Relaxed crystal structures

VNiGa (P63/mmc), relaxed in r2SCAN:
{"group": "P6_3/mmc", "cell": {"a": 4.146, "c": 5.163}, "sites": [["V", "2a", 0, 0, 0], ["Ni", "2c", "1/3", "2/3", 0.25], ["Ga", "2d", "1/3", "2/3", 0.75]]}

VNiGa (P4mm), relaxed in r2SCAN:
{"group": "P4mm", "cell": {"a": 3.009, "c": 8.391}, "sites": [["Ni", "1a", 0, 0, 0], ["Ga", "1b", 0.5, 0.5, 0.1568], ["Ni", "1a", 0, 0, 0.3218], ["Ga", "1b", 0.5, 0.5, 0.4811], ["V", "1a", 0, 0, 0.6677], ["V", "1b", 0.5, 0.5, 0.8309]]}

V7Zn (R-3m), relaxed in r2SCAN:
{"group": "R-3m", "cell": {"a": 8.544, "c": 10.158}, "sites": [["V", "6c", 0, 0, 0.1232], ["V", "18h", 0.163, 0.837, 0.9567], ["V", "18h", 0.1648, 0.8352, 0.2052], ["Zn", "6c", 0, 0, 0.3761]]}

V2Rh5Si (P4/mmm), relaxed in r2SCAN:
{"group": "P4/mmm", "cell": {"a": 3.834, "c": 7.236}, "sites": [["V", "1a", 0, 0, 0], ["Rh", "1c", 0.5, 0.5, 0], ["Rh", "4i", 0, 0.5, 0.2636], ["Si", "1b", 0, 0, 0.5], ["V", "1d", 0.5, 0.5, 0.5]]}
